Relaxed surfaces of Ba5Sb3 (P63/mcm)

Miller indices refer to the conventional cell with roughly a = 10.1 Å, c = 7.9 Å. A slab's termination, or an adsorbate's site, needn't be the most stable one. Unless it was free, the lattice is the bulk crystal's, which may come from another functional.

A (10-13) slab (50 Ba and 30 Sb atoms, net moment 7.9 μB), relaxed in r2SCAN+rVV10 with the first 30 atoms held:
80
Lattice="10.0522 0 0 5.0261 27.2424 0 0 0 28.9452" pbc="T T F"
Ba 5.026 3.885 12.441
Sb 6.988 24.536 12.376
Ba 2.454 10 12.647
Sb 8.95 10 12.647
Ba 5.026 16.115 12.854
Sb 12.014 22.706 12.919
Ba 6.312 7.864 13.281
Ba 8.766 21.584 13.252
Sb 3.064 6.742 13.614
Ba 10.052 13.333 13.679
Sb 6.128 19.448 13.886
Ba 12.624 19.448 13.886
Ba 10.052 25.563 14.092
Sb 8.09 4.912 14.157
Ba 1.286 3.79 14.491
Ba 8.766 17.313 14.52
Sb 12.014 16.19 14.853
Ba 5.026 22.781 14.918
Sb 3.924 1.654 15.124
Ba 7.48 1.654 15.124
Ba 10.052 7.769 15.331
Sb 6.988 14.36 15.396
Ba 3.74 13.238 15.729
Ba 6.312 26.761 15.758
Sb 13.116 25.638 16.091
Ba 5.026 4.987 16.156
Ba 7.598 11.102 16.363
Sb 11.154 11.102 16.363
Ba 5.026 17.218 16.569
Sb 8.09 23.809 16.634
Ba 10.439 5.446 7.764
Sb 6.712 11.894 8.314
Ba 4.885 2.844 8.519
Ba 3.591 10.975 8.518
Ba 5.434 14.969 8.946
Sb 11.178 8.617 8.953
Ba 7.735 8.853 9.193
Sb 7.109 5.382 9.588
Sb 8.46 21.392 9.56
Ba 9.757 12.203 9.729
Ba 11.656 20.65 9.831
Ba 3.815 6.725 9.858
Sb 3.99 18.182 10.171
Ba 9.812 24.355 10.166
Sb 1.982 3.74 10.387
Ba 7.413 18.432 10.578
Ba 5.333 21.754 10.773
Sb 6.005 0.564 11.112
Ba 8.733 2.747 11.075
Sb 2.967 13.22 11.147
Ba 11.389 16.281 11.147
Sb 8.128 15.09 11.19
Ba 10.072 6.596 11.618
Ba 2.608 0.63 11.847
Ba 6.262 12.148 12.02
Ba 13.707 25.594 12.176
Ba 11.357 22.663 16.704
Ba 3.721 8.909 16.96
Ba 7.362 20.433 17.259
Ba 10.064 14.457 17.507
Sb 3.89 20.622 17.477
Sb 7.008 7.8 17.556
Sb 1.926 5.922 17.719
Ba 8.704 4.835 18.023
Sb 8.308 17.387 18.14
Ba 11.62 18.092 18.211
Ba 9.762 26.478 18.275
Ba 2.633 2.618 18.45
Sb 6.054 2.84 18.733
Sb 3.275 15.066 18.765
Ba 5.169 23.893 18.79
Ba 8.441 0.409 19.183
Ba 10.286 8.846 19.219
Ba 6.566 14.728 19.402
Sb 6.597 26.888 19.383
Sb 8.637 12.036 19.689
Ba 4.654 6.121 19.995
Ba 12.062 12.302 20.164
Sb 3.394 9.267 20.441
Ba 6.612 9.677 20.728

A (10-10) slab (20 Ba and 12 Sb atoms, net moment 3.9 μB), relaxed in r2SCAN+rVV10 with the first 12 atoms held:
32
Lattice="7.7511 0 0 0 10.0522 0 0 0 30.9834" pbc="T T F"
Ba 1.938 1.286 12.15
Ba 5.813 8.766 12.15
Ba 5.813 2.572 14.378
Sb 1.938 3.924 14.378
Sb 5.813 6.128 14.378
Ba 1.938 7.48 14.378
Ba 1.938 1.286 16.605
Ba 5.813 8.766 16.605
Ba 0 5.026 17.28
Ba 3.876 5.026 17.28
Sb 5.813 1.962 17.777
Sb 1.938 8.09 17.777
Ba 5.813 3.666 7.974
Ba 1.938 6.387 7.974
Ba 0 0 8.623
Ba 3.876 0 8.623
Sb 1.938 3.12 8.958
Sb 5.813 6.933 8.958
Sb 5.813 1.961 10.993
Sb 1.938 8.091 10.993
Ba 0 5.026 11.466
Ba 3.876 5.026 11.466
Sb 1.938 3.033 19.852
Sb 5.813 7.019 19.852
Ba 0 0 20.217
Ba 3.876 0 20.217
Ba 5.813 3.721 20.732
Ba 1.938 6.331 20.732
Sb 5.813 1.361 22.985
Sb 1.938 8.691 22.985
Ba 1.938 1.886 23.363
Ba 5.813 8.166 23.363

A (10-11) slab (20 Ba and 12 Sb atoms, net moment 4 μB), relaxed in r2SCAN+rVV10 with the first 14 atoms held:
32
Lattice="10.0522 0 0 5.0261 11.6561 0 0 0 27.3099" pbc="T T F"
Sb 6.988 5.252 11.573
Ba 5.026 2.167 11.725
Sb 8.95 10.368 12.208
Ba 12.506 10.368 12.208
Ba 10.052 6.912 12.69
Sb 1.962 3.827 12.842
Ba 8.766 2.952 13.621
Ba 6.312 8.704 13.689
Sb 13.116 7.829 14.468
Ba 5.026 4.744 14.62
Ba 2.572 1.289 15.102
Sb 6.128 1.289 15.102
Ba 10.052 9.489 15.585
Sb 8.09 6.404 15.737
Ba 6.367 3.738 8.328
Sb 3.411 2.242 8.686
Ba 10.59 11.038 8.787
Sb 11.052 7.643 9.433
Ba 10.593 4.119 9.507
Ba 7.708 7.996 9.648
Sb 8.102 1.385 10.055
Ba 1.299 0.505 10.828
Ba 3.723 6.341 10.979
Ba 11.355 5.315 16.331
Ba 13.779 11.151 16.482
Sb 6.976 10.271 17.255
Ba 7.371 3.66 17.662
Ba 4.485 7.538 17.803
Sb 4.026 4.014 17.876
Ba 4.489 0.618 18.523
Sb 11.667 9.414 18.624
Ba 8.712 7.918 18.982

A (11-21) slab (30 Ba and 18 Sb atoms, net moment 5 μB), relaxed in r2SCAN+rVV10 with the first 22 atoms held:
48
Lattice="12.6936 0 0 0.7529 12.6712 0 0 0 28.4514" pbc="T T F"
Ba 8.713 0.236 12.117
Ba 4.568 1.244 12.142
Ba 7.953 4.434 12.092
Ba 1.513 4.486 12.142
Ba 4.898 7.676 12.092
Ba 0.753 8.684 12.117
Ba 9.301 8.765 13.122
Sb 11.391 6.064 13.634
Sb 6.729 11.011 13.634
Sb 12.203 11.5 14.096
Ba 11.08 2.467 14.226
Ba 3.119 10.914 14.226
Sb 1.996 1.881 14.356
Sb 7.47 2.37 14.818
Sb 2.809 7.317 14.818
Ba 4.898 4.616 15.33
Ba 4.733 0.473 16.334
Ba 0.753 4.697 16.334
Ba 12.686 8.894 16.309
Ba 9.631 12.137 16.309
Ba 9.301 5.704 16.359
Ba 6.246 8.947 16.359
Ba 8.639 3.953 8.125
Ba 9.771 0.303 8.199
Ba 1.478 9.646 8.307
Ba 4.718 4.734 8.982
Sb 6.681 1.567 9.41
Sb 1.965 6.605 9.564
Sb 7.463 6.861 9.723
Ba 6.891 10.51 9.841
Ba 11.097 6.47 9.987
Sb 10.967 10.19 10.053
Sb 10.826 2.871 10.549
Sb 3.533 10.766 10.763
Ba 0.188 0.211 11.244
Ba 0.565 0.499 17.207
Sb 10.666 2.615 17.688
Sb 3.374 10.51 17.903
Sb 3.232 3.191 18.399
Ba 3.103 6.91 18.464
Ba 7.308 2.871 18.61
Sb 6.737 6.52 18.729
Sb 12.234 6.776 18.887
Sb 7.518 11.814 19.042
Ba 9.482 8.647 19.469
Ba 12.722 3.735 20.144
Ba 3.675 0.407 20.252
Ba 5.56 9.428 20.327

A (11-22) slab (40 Ba and 24 Sb atoms, net moment 8 μB), relaxed in r2SCAN+rVV10 with the first 32 atoms held:
64
Lattice="12.6936 0 0 0 17.4109 0 0 0 26.7309" pbc="T T F"
Sb 8.271 8.705 10.969
Ba 1.779 6.478 11.082
Ba 1.779 10.933 11.082
Sb 7.59 3.399 11.494
Sb 7.59 14.012 11.494
Ba 0.854 0 11.795
Ba 3.98 2.902 11.831
Ba 10.327 5.804 11.831
Ba 10.327 11.607 11.831
Ba 3.98 14.509 11.831
Ba 7.107 0 11.867
Sb 0.371 3.399 12.167
Sb 0.371 14.012 12.167
Ba 6.182 6.478 12.58
Ba 6.182 10.933 12.58
Sb 12.383 8.705 12.693
Sb 4.291 0 14.038
Ba 10.492 2.228 14.151
Ba 10.492 15.183 14.151
Sb 3.61 5.307 14.564
Sb 3.61 12.104 14.564
Ba 6.347 2.902 14.9
Ba 0 5.804 14.9
Ba 3.127 8.705 14.936
Ba 9.567 8.705 14.864
Ba 0 11.607 14.9
Ba 6.347 14.509 14.9
Sb 9.084 5.307 15.236
Sb 9.084 12.104 15.236
Ba 2.202 2.228 15.649
Ba 2.202 15.183 15.649
Sb 8.403 0 15.762
Sb 12.573 0 8.439
Ba 6.009 2.282 8.42
Ba 6.009 15.129 8.42
Ba 1.352 3.094 8.493
Sb 11.263 5.34 8.529
Sb 11.263 12.071 8.529
Ba 1.352 14.317 8.493
Ba 4.372 8.705 8.738
Ba 7.863 5.957 8.822
Ba 7.863 11.454 8.822
Ba 11.491 8.705 8.965
Sb 4.385 5.238 9.086
Sb 4.385 12.173 9.086
Sb 3.951 0 9.672
Ba 10.406 2.208 9.723
Ba 10.406 15.203 9.723
Ba 6.268 6.498 17.008
Ba 6.268 10.913 17.008
Sb 0.029 8.705 17.059
Sb 12.289 3.467 17.645
Sb 12.289 13.944 17.645
Ba 5.183 0 17.766
Ba 8.811 2.749 17.909
Ba 8.811 14.662 17.909
Ba 12.301 0 17.992
Sb 5.41 3.365 18.202
Ba 2.629 5.611 18.238
Ba 2.629 11.8 18.238
Sb 5.41 14.046 18.202
Ba 10.665 6.424 18.311
Sb 4.1 8.705 18.292
Ba 10.665 10.987 18.311

A (22-41) slab (50 Ba and 30 Sb atoms, net moment 9.8 μB), relaxed in r2SCAN+rVV10 with the first 30 atoms held:
80
Lattice="17.4109 0 0 8.7055 16.2967 0 0 0 27.7527" pbc="T T F"
Sb 8.705 8.877 11.936
Ba 8.705 4.773 12.027
Ba 6.478 0.69 12.055
Ba 10.933 0.69 12.055
Sb 5.307 4.585 12.607
Sb 12.104 4.585 12.607
Ba 11.607 14.747 12.681
Ba 23.215 14.747 12.681
Sb 14.012 8.611 12.755
Sb 20.809 8.611 12.755
Ba 17.411 8.423 13.335
Ba 15.183 12.507 13.307
Ba 19.638 12.507 13.307
Sb 17.411 4.32 13.426
Ba 2.902 2.137 13.876
Ba 14.509 2.137 13.876
Sb 8.705 16.25 14.327
Ba 6.478 8.063 14.446
Ba 10.933 8.063 14.446
Ba 8.705 12.146 14.418
Sb 12.104 11.958 14.998
Sb 22.718 11.958 14.998
Ba 14.509 5.823 15.072
Ba 20.313 5.823 15.072
Sb 14.012 15.985 15.145
Sb 20.809 15.985 15.145
Ba 6.478 3.583 15.697
Ba 10.933 3.583 15.697
Ba 17.411 15.797 15.725
Sb 17.411 11.693 15.816
Ba 8.689 9.07 8.086
Ba 20.803 16.095 8.214
Sb 5.427 9.934 8.271
Sb 11.845 10.262 8.252
Ba 23.64 13.155 8.295
Ba 11.409 13.67 8.447
Sb 8.632 5.663 8.753
Ba 6.262 3.103 8.902
Ba 11.374 3.635 9.064
Sb 8.963 1.137 9.363
Ba 14.862 10.129 9.62
Ba 19.853 10.045 9.657
Ba 17.293 14.048 9.689
Ba 11.507 7.394 10.27
Sb 20.779 13.479 10.28
Sb 3.325 1.408 10.389
Sb 14.05 1.458 10.361
Ba 5.971 7.257 10.374
Sb 14.05 13.518 10.408
Ba 17.402 0.764 10.824
Sb 8.699 13.43 10.831
Ba 19.728 4.861 10.923
Ba 15.064 5.049 10.904
Ba 6.003 10.994 11.549
Ba 11.364 11.058 11.542
Ba 14.752 9.512 16.211
Ba 20.114 9.576 16.203
Ba 11.052 15.521 16.849
Ba 23.799 15.708 16.83
Ba 17.42 3.509 16.929
Sb 17.417 7.14 16.921
Sb 12.066 7.052 17.344
Sb 3.361 2.815 17.391
Sb 14.086 2.865 17.364
Ba 20.145 13.313 17.379
Sb 5.337 7.09 17.473
Ba 14.609 13.176 17.483
Ba 8.823 6.522 18.064
Ba 11.254 10.441 18.132
Ba 6.264 10.524 18.096
Sb 8.448 3.136 18.389
Ba 6.037 0.638 18.688
Ba 11.149 1.17 18.851
Sb 17.484 14.907 19
Ba 14.707 6.899 19.306
Ba 5.313 4.475 19.539
Ba 19.887 7.414 19.458
Sb 14.272 10.308 19.501
Sb 20.689 10.636 19.482
Ba 17.427 11.5 19.667

A (21-31) slab (40 Ba and 24 Sb atoms, net moment 7.7 μB), relaxed in r2SCAN+rVV10 with the first 32 atoms held:
64
Lattice="12.6936 0 0 5.486 17.6429 0 0 0 29.3582" pbc="T T F"
Sb 11.522 15.723 12.076
Ba 8.713 4.101 12.155
Ba 12.858 3.117 12.372
Ba 7.1 10.872 12.66
Sb 10.709 10.334 12.926
Ba 4.568 4.42 13.111
Sb 14.69 6.723 13.071
Ba 8.706 17.612 13.147
Ba 9.473 0.031 13.183
Ba 13.611 13.223 13.218
Sb 3.49 10.92 13.258
Sb 7.47 7.308 13.403
Ba 11.08 6.771 13.67
Ba 5.321 14.526 13.958
Ba 9.466 13.542 14.174
Sb 6.658 1.92 14.254
Sb 10.769 3.419 15.104
Ba 13.446 9.44 15.184
Ba 4.898 8.456 15.401
Ba 11.833 16.211 15.689
Sb 15.442 15.673 15.955
Ba 9.301 9.759 16.14
Sb 6.729 12.062 16.1
Ba 12.858 0.919 16.247
Ba 7.953 5.308 16.176
Ba 14.207 5.37 16.211
Sb 8.223 16.259 16.287
Sb 12.203 12.647 16.432
Ba 15.813 12.11 16.698
Ba 4.568 2.222 16.986
Ba 8.713 1.238 17.203
Sb 11.391 7.259 17.283
Ba 8.767 4.105 8.075
Ba 12.336 2.796 8.251
Sb 6.868 10.32 9.306
Ba 9.44 16.052 9.426
Ba 2.57 5.178 9.635
Sb 6.08 4.936 9.928
Sb 9.808 1.484 10.021
Sb 11.532 5.639 10.027
Ba 9.736 12.086 9.969
Sb 2.48 1.6 10.052
Ba 4.399 12.396 10.114
Ba 8.739 7.74 10.232
Ba 17.916 16.858 10.342
Ba 6.279 1.377 10.709
Ba 13.259 8.942 10.873
Ba 4.803 8.131 11.085
Sb 7.33 14.261 11.252
Sb 3.071 8.485 18.084
Ba 9.629 13.975 18.416
Ba 5.27 14.92 18.409
Sb 1.896 3.28 18.797
Ba 11.155 4.112 18.86
Ba 14.071 15.126 19.139
Sb 11.313 17.14 19.131
Sb 7.398 3.934 19.179
Ba 13.182 10.221 19.254
Ba 5.668 10.522 19.319
Ba 4.352 5.567 19.445
Sb 11.141 0.379 19.529
Ba 2.319 0.188 19.826
Sb 15.893 12.493 20.057
Ba 8.043 1.301 21.044

A (20-21) slab (30 Ba and 18 Sb atoms, net moment 5.9 μB), relaxed in r2SCAN+rVV10 with the first 18 atoms held:
48
Lattice="10.0522 0 0 5.0261 17.7794 0 0 0 28.9942" pbc="T T F"
Sb 1.962 3.354 12.483
Sb 3.064 7.667 12.716
Ba 10.052 9.6 13.232
Ba 8.766 2.78 13.504
Sb 8.95 16.09 13.548
Ba 12.506 16.09 13.548
Ba 3.74 11.62 13.593
Ba 5.026 4.8 13.865
Sb 8.09 6.733 14.38
Sb 6.988 11.046 14.614
Ba 10.052 12.979 15.13
Ba 2.572 1.69 15.446
Sb 6.128 1.69 15.446
Ba 11.338 6.159 15.401
Ba 6.312 14.999 15.491
Ba 5.026 8.179 15.762
Sb 12.014 10.112 16.278
Sb 13.116 14.426 16.512
Ba 6.34 1.985 8.408
Sb 3.416 0.476 9.057
Ba 10.652 2.321 9.435
Ba 12.128 10.112 9.909
Sb 8.935 9.373 10.008
Ba 3.556 5.255 10.127
Ba 10.552 15.678 10.107
Sb 8.091 0.175 10.669
Sb 6.742 4.401 10.772
Ba 9.714 6.158 11.133
Ba 7.771 12.405 11.443
Ba 6.31 17.05 11.593
Ba 6.327 8.24 11.762
Sb 11.201 12.779 11.813
Ba 4.939 1.381 12.068
Ba 10.139 16.398 16.926
Sb 3.878 5.001 17.181
Ba 8.751 9.54 17.233
Ba 8.769 0.73 17.401
Ba 7.308 5.374 17.551
Ba 5.364 11.621 17.861
Sb 8.336 13.378 18.222
Sb 6.988 17.604 18.326
Ba 4.526 2.101 18.887
Ba 11.523 12.525 18.867
Sb 6.143 8.406 18.986
Ba 2.951 7.668 19.085
Ba 4.426 15.458 19.56
Sb 11.662 17.304 19.938
Ba 8.739 15.795 20.587

A (20-21) slab (50 Ba and 30 Sb atoms, net moment 9.7 μB), relaxed in r2SCAN+rVV10 with the first 18 atoms held:
80
Lattice="10.0522 0 0 5.0261 17.7794 0 0 0 36.5847" pbc="T T F"
Sb 12.014 10.112 16.278
Sb 13.116 14.426 16.512
Ba 10.052 16.359 17.027
Sb 3.924 5.069 17.344
Ba 7.48 5.069 17.344
Ba 8.766 9.539 17.299
Ba 8.766 0.599 17.388
Ba 5.026 11.558 17.66
Sb 8.09 13.491 18.176
Sb 1.962 0.026 18.409
Ba 5.026 1.958 18.925
Ba 2.572 8.448 19.241
Sb 6.128 8.448 19.241
Ba 11.338 12.918 19.197
Ba 1.286 3.978 19.286
Ba 5.026 14.938 19.557
Sb 12.014 16.87 20.073
Sb 8.09 3.405 20.307
Ba 6.285 1.969 8.414
Sb 3.398 0.368 9.057
Ba 10.68 2.247 9.4
Ba 12.069 10.156 9.926
Sb 8.879 9.399 10.038
Ba 3.459 5.279 10.099
Ba 10.583 15.633 10.13
Sb 8.066 0.189 10.663
Sb 6.613 4.411 10.756
Ba 9.611 6.17 10.996
Ba 7.793 12.406 11.433
Ba 6.265 16.951 11.597
Ba 6.285 8.261 11.782
Sb 11.185 12.763 11.859
Ba 4.842 1.351 12.062
Sb 1.876 3.375 12.476
Sb 2.95 7.78 12.465
Ba 8.627 2.783 13.303
Ba 10.028 9.479 13.364
Sb 8.971 16.035 13.517
Ba 12.521 16.124 13.589
Ba 3.744 11.819 13.707
Ba 5.028 4.753 13.915
Sb 8.046 6.636 14.346
Sb 6.975 11.037 14.557
Ba 10.012 12.963 15.139
Ba 11.329 6.052 15.22
Ba 2.51 1.668 15.45
Sb 6.114 1.683 15.465
Ba 6.345 14.994 15.488
Ba 4.971 8.188 15.735
Ba 5.081 5.328 20.85
Sb 3.938 11.834 21.12
Ba 7.543 11.849 21.134
Ba 8.733 16.302 21.097
Ba 10.092 0.554 21.446
Ba 8.776 7.465 21.364
Sb 3.077 2.48 22.027
Sb 2.006 6.881 22.239
Ba 5.024 8.764 22.669
Ba 6.308 1.698 22.878
Ba 12.609 15.172 22.996
Sb 6.108 15.261 23.068
Ba 10.077 4.038 23.221
Ba 11.478 10.733 23.282
Sb 7.102 5.737 24.12
Sb 8.176 10.142 24.109
Ba 5.211 12.165 24.522
Sb 8.919 0.754 24.725
Ba 3.767 5.256 24.802
Ba 8.813 14.345 24.987
Ba 2.26 1.111 25.152
Ba 10.493 7.347 25.589
Sb 3.439 9.105 25.828
Sb 12.038 13.327 25.922
Sb 1.173 4.118 26.547
Ba 6.594 8.237 26.485
Ba 4.495 15.663 26.455
Ba 8.035 3.361 26.659
Ba 9.425 11.27 27.185
Sb 6.654 13.149 27.527
Ba 3.767 11.548 28.171
